Relaxed surfaces of InVO4 (C2/m)

Miller indices refer to the conventional cell with roughly a = 10.3 Å, b = 9.4 Å, c = 7.1 Å, beta = 104.9°. A slab's termination, or an adsorbate's site, needn't be the most stable one. Unless it was free, the lattice is the bulk crystal's, which may come from another functional.

A (110) slab (8 In, 32 O and 8 V atoms), relaxed in r2SCAN:
48
Lattice="6.9841 0 0 -1.3302 6.9315 0 0 0 26.7865" pbc="T T F"
O 1.506 0.937 7.445
O 5.329 5.484 7.632
O 5.55 1.312 7.739
O 0.346 3.687 7.696
O 2.562 6.035 7.839
O 3.125 3.109 7.859
In 0.474 5.848 7.952
In 5.202 3.352 8.075
V 1.608 2.453 8.201
V 4.074 6.64 8.279
O 1.354 2.233 9.844
O 4.334 6.611 9.933
O 0.56 5.972 10.013
O 4.941 3.59 10.13
V 0.925 5.895 11.637
V 4.737 3.128 11.716
In 1.154 2.273 11.948
O 5.992 1.899 11.977
O 3.263 2.408 11.958
O 2.436 6.469 12.019
In 4.512 6.683 12.026
O 0.758 4.315 12.175
O 1.044 0.084 12.446
O 4.741 4.641 12.64
O 0.913 2.291 14.146
O 4.61 6.847 14.34
O 4.896 2.616 14.612
In 1.142 0.248 14.76
O 3.218 0.462 14.767
O 2.391 4.523 14.828
In 4.5 4.659 14.839
O -0.338 5.032 14.809
V 4.729 1.036 15.149
V 0.917 3.803 15.071
O 0.713 3.341 16.657
O 5.094 0.959 16.774
O 1.32 0.32 16.854
O 4.3 4.699 16.942
V 1.58 0.292 18.507
V 4.046 4.478 18.585
In 0.452 3.58 18.711
In 5.18 1.083 18.835
O 3.092 0.897 18.948
O 2.529 3.823 18.927
O 0.104 5.62 19.048
O 5.308 3.245 19.09
O 0.325 1.448 19.155
O 4.148 5.995 19.342
